Relaxed structures: Fm-3m Li2Se(110) on Pm-3m Ca3SnO(110)

4 cells of Li2Se(110) on 3 of Ca3SnO(110), with [1-10] along [1-11]; the film is strained by −1.1% and −1.1% in the plane and +0.5% along its normal. The learned potential PET-MAD placed the film on the substrate, for up to three pairs of terminations. DFT then relaxed up to 6 Å on each side of the interface, with the rest of the substrate held and the rest of the film rigid, and the same atoms of each slab alone.

The interface (63 Ca, 72 Li, 21 O, 36 Se and 21 Sn atoms), relaxed in r2SCAN+rVV10:
213
Lattice="4.8088 6.8006 0 -9.6175 6.8006 0 0 0 56" pbc="T T F"
Ca -7.22 5.445 7.078
Ca -2.411 5.445 7.078
Ca 2.397 5.445 7.078
Ca -0.003 3.309 8.387
O -2.411 3.603 8.431
O 2.398 3.603 8.431
Ca -4.812 10.11 8.387
Ca -0.003 10.11 8.387
O -2.411 10.403 8.431
Sn -4.813 6.731 8.483
Sn -0.004 6.731 8.483
Sn -4.813 13.532 8.483
Ca -7.214 8.42 9.919
Ca -2.405 8.42 9.919
Ca 2.404 8.42 9.919
Ca -2.405 5.021 10.262
Ca 2.404 5.021 10.262
Ca -2.405 11.822 10.262
Ca -0.001 0.031 11.825
Sn -0.003 3.364 11.842
Ca -4.81 6.832 11.825
Ca -0.001 6.832 11.825
Sn -4.811 10.164 11.842
Sn -0.003 10.164 11.842
O -7.216 6.799 11.855
O -2.407 6.799 11.855
O 2.401 6.799 11.855
Ca -2.404 1.7 13.513
Ca -7.213 5.1 13.513
Ca -2.404 5.101 13.513
Ca 2.404 5.1 13.513
Ca -7.213 8.501 13.513
Ca -2.404 8.501 13.513
Sn 0 0 15.213
Ca -4.809 3.4 15.213
O -2.404 3.4 15.213
Ca 0 3.4 15.213
O 2.404 3.4 15.213
Sn -4.809 6.801 15.213
Sn 0 6.801 15.213
Ca -4.809 10.201 15.213
O -2.404 10.201 15.213
Ca -2.404 1.7 16.913
Ca -7.213 5.1 16.913
Ca -2.404 5.101 16.913
Ca 2.404 5.1 16.913
Ca -7.213 8.501 16.913
Ca -2.404 8.501 16.913
Ca 0 0 18.614
Sn -4.809 3.4 18.614
Sn 0 3.4 18.614
O -7.213 6.801 18.614
Ca -4.809 6.801 18.614
O -2.404 6.801 18.614
Ca 0 6.801 18.614
O 2.404 6.801 18.614
Sn -4.809 10.201 18.614
Ca -2.404 1.7 20.314
Ca -7.213 5.101 20.314
Ca -2.404 5.101 20.314
Ca 2.404 5.1 20.314
Ca -7.213 8.501 20.314
Ca -2.404 8.501 20.314
Sn 0 0 22.014
Ca -4.809 3.4 22.014
O -2.404 3.4 22.014
Ca 0 3.4 22.014
O 2.404 3.4 22.014
Sn -4.809 6.801 22.014
Sn 0 6.801 22.014
Ca -4.809 10.201 22.014
O -2.404 10.201 22.014
Ca -2.404 1.7 23.714
Ca -7.213 5.1 23.714
Ca -2.404 5.101 23.714
Ca 2.404 5.1 23.714
Ca -7.213 8.501 23.714
Ca -2.404 8.501 23.714
Ca 0.003 0.015 25.399
Sn -4.784 3.394 25.419
Sn -0.01 3.383 25.422
O -7.213 6.791 25.368
Ca -4.818 6.829 25.375
O -2.394 6.814 25.38
O 2.403 6.82 25.396
Ca 0.016 6.854 25.401
Sn -4.811 10.189 25.361
Ca -2.37 5.072 27.041
Ca 2.346 5.076 26.981
Ca -2.36 11.837 26.978
Ca -2.382 8.477 27.104
Ca -2.351 1.672 27.32
Ca -7.257 8.45 27.258
Ca -4.874 10.172 28.593
O 2.411 3.596 28.668
Sn -4.82 6.779 28.668
Sn -4.729 13.497 28.714
O -2.378 3.611 28.84
Sn -0.043 6.856 28.811
O -2.426 10.222 28.759
Ca 0.053 3.368 28.941
Ca 0.086 10.128 28.875
Li -2.329 8.663 30.025
Ca -7.206 5.211 30.199
Ca 2.43 5.354 30.231
Ca -2.393 5.414 30.285
Li -5.376 7.707 31.169
Li 0.391 1.029 31.335
Li 0.253 7.671 31.733
Se 0.67 3.633 31.998
Se -1.043 10.177 31.969
Li -1.599 2.743 32.41
Se -3.415 7.112 32.407
Se 3.031 7.173 32.364
Li -3.256 9.433 32.712
Li -4.677 5.176 33.137
Li 1.816 5.44 33.487
Li -7.44 9.452 33.894
Se -7.26 6.975 33.981
Se -4.991 10.48 34.145
Li -4.95 13.083 34.064
Li -0.369 4.423 34.261
Li -4.94 7.922 34.29
Li -0.23 9.425 34.253
Li -2.602 11.379 34.294
Se -2.734 3.732 34.36
Li -2.427 6.271 34.447
Se -0.081 6.946 34.399
Li 2.17 8.005 34.504
Se 1.086 3.624 36.252
Li -6.183 6.236 36.331
Li -8.502 7.878 36.263
Li -3.802 9.631 36.348
Se -1.389 10.461 36.335
Li -6.116 11.277 36.315
Li -1.349 2.824 36.408
Li -3.81 4.531 36.449
Se 3.511 7.044 36.389
Se -3.78 7.081 36.427
Li -1.332 7.895 36.423
Li 1.086 6.165 36.452
Se -2.553 3.657 38.493
Li -0.145 4.505 38.493
Li -2.555 6.209 38.493
Se -7.362 7.057 38.493
Se -0.149 7.057 38.493
Li -4.954 7.906 38.493
Li 2.259 7.906 38.493
Li -7.364 9.609 38.493
Li -0.15 9.609 38.493
Se -4.957 10.457 38.493
Li -2.55 11.306 38.493
Li -4.959 13.009 38.493
Li -1.353 2.808 40.609
Se 1.054 3.657 40.609
Li -3.752 4.505 40.61
Li -6.161 6.209 40.609
Li 1.052 6.209 40.609
Se -3.755 7.057 40.609
Se 3.458 7.057 40.609
Li -8.561 7.906 40.61
Li -1.348 7.906 40.61
Li -3.757 9.609 40.609
Se -1.351 10.457 40.609
Li -6.156 11.306 40.61
Se -2.553 3.657 42.726
Li -0.145 4.505 42.726
Li -2.555 6.209 42.726
Se -7.362 7.057 42.726
Se -0.149 7.057 42.726
Li -4.954 7.906 42.726
Li 2.259 7.906 42.726
Li -7.364 9.609 42.726
Li -0.15 9.609 42.726
Se -4.957 10.457 42.726
Li -2.55 11.306 42.726
Li -4.959 13.009 42.726
Li -1.35 2.807 44.828
Se 1.053 3.656 44.812
Li -3.752 4.507 44.831
Li -6.159 6.207 44.828
Li 1.055 6.207 44.828
Se -3.756 7.057 44.812
Se 3.458 7.057 44.812
Li -8.561 7.907 44.831
Li -1.348 7.907 44.831
Li -3.754 9.607 44.828
Se -1.351 10.457 44.812
Li -6.157 11.307 44.831
Li -0.128 4.491 46.935
Li -2.579 6.224 46.938
Li -4.937 7.892 46.935
Li 2.276 7.892 46.935
Li -7.388 9.625 46.938
Li -0.175 9.625 46.938
Li -2.532 11.292 46.935
Li -4.984 13.025 46.938
Se -2.553 3.657 46.972
Se -7.362 7.057 46.972
Se -0.148 7.057 46.972
Se -4.957 10.457 46.972
Li -1.224 2.718 48.928
Li -3.875 4.593 48.935
Li -6.033 6.119 48.928
Li 1.181 6.119 48.928
Li -8.684 7.993 48.935
Li -1.471 7.993 48.935
Li -3.628 9.519 48.928
Li -6.28 11.394 48.935
Se 1.054 3.655 49.037
Se -3.755 7.056 49.037
Se 3.458 7.056 49.037
Se -1.351 10.456 49.037

The strained slab of Fm-3m Li2Se(110) alone (72 Li and 36 Se atoms), relaxed in r2SCAN+rVV10:
108
Lattice="4.8088 6.8006 0 -9.6175 6.8006 0 0 0 30.24" pbc="T T F"
Se 1.05 3.713 6.695
Se -3.754 7.113 6.695
Se 3.457 7.113 6.698
Se -1.351 10.514 6.694
Li -1.23 2.774 6.822
Li -3.871 4.646 6.79
Li -6.034 6.176 6.815
Li 1.174 6.175 6.809
Li -8.683 8.047 6.792
Li -1.468 8.05 6.804
Li -3.633 9.579 6.804
Li -6.28 11.449 6.801
Se -2.557 3.712 8.76
Li -0.131 4.548 8.794
Li -2.577 6.276 8.793
Se -7.365 7.113 8.759
Se -0.153 7.112 8.761
Li -4.934 7.949 8.791
Li 2.272 7.949 8.8
Li -7.388 9.676 8.788
Li -0.171 9.678 8.792
Se -4.962 10.513 8.758
Li -2.537 11.347 8.79
Li -4.98 13.079 8.792
Li -1.354 2.865 10.903
Se 1.05 3.714 10.916
Li -3.756 4.561 10.901
Li -6.163 6.265 10.897
Li 1.051 6.267 10.901
Se -3.757 7.113 10.917
Se 3.455 7.113 10.916
Li -8.562 7.963 10.9
Li -1.357 7.96 10.897
Li -3.76 9.666 10.903
Se -1.355 10.514 10.915
Li -6.158 11.363 10.899
Se -2.557 3.714 13.002
Li -0.149 4.562 13.002
Li -2.558 6.266 13.001
Se -7.365 7.114 13.002
Se -0.152 7.114 13.002
Li -4.958 7.963 13.002
Li 2.255 7.963 13.002
Li -7.367 9.666 13.001
Li -0.154 9.666 13.001
Se -4.961 10.515 13.002
Li -2.553 11.363 13.002
Li -4.963 13.066 13.001
Li -1.356 2.866 15.118
Se 1.05 3.714 15.118
Li -3.756 4.562 15.119
Li -6.165 6.266 15.118
Li 1.048 6.266 15.118
Se -3.759 7.114 15.118
Se 3.454 7.114 15.118
Li -8.564 7.963 15.119
Li -1.351 7.963 15.119
Li -3.761 9.666 15.118
Se -1.354 10.515 15.118
Li -6.16 11.363 15.119
Se -2.557 3.714 17.234
Li -0.149 4.562 17.235
Li -2.558 6.266 17.234
Se -7.365 7.114 17.234
Se -0.152 7.114 17.234
Li -4.958 7.963 17.235
Li 2.255 7.963 17.235
Li -7.367 9.666 17.234
Li -0.154 9.666 17.234
Se -4.961 10.515 17.234
Li -2.553 11.363 17.235
Li -4.963 13.066 17.234
Li -1.353 2.864 19.337
Se 1.05 3.714 19.321
Li -3.756 4.564 19.34
Li -6.162 6.264 19.337
Li 1.051 6.264 19.337
Se -3.759 7.114 19.321
Se 3.454 7.114 19.321
Li -8.565 7.964 19.34
Li -1.352 7.964 19.34
Li -3.758 9.664 19.337
Se -1.355 10.514 19.321
Li -6.16 11.364 19.34
Li -0.132 4.548 21.444
Li -2.583 6.282 21.446
Li -4.94 7.949 21.444
Li 2.273 7.949 21.444
Li -7.392 9.682 21.446
Li -0.178 9.682 21.446
Li -2.536 11.349 21.444
Li -4.987 13.082 21.446
Se -2.556 3.714 21.481
Se -7.365 7.114 21.481
Se -0.152 7.114 21.481
Se -4.961 10.515 21.481
Li -1.227 2.775 23.437
Li -3.879 4.65 23.444
Li -6.036 6.176 23.437
Li 1.177 6.176 23.437
Li -8.688 8.05 23.444
Li -1.475 8.05 23.444
Li -3.632 9.576 23.437
Li -6.283 11.451 23.444
Se 1.05 3.713 23.546
Se -3.759 7.113 23.546
Se 3.454 7.113 23.546
Se -1.354 10.513 23.546
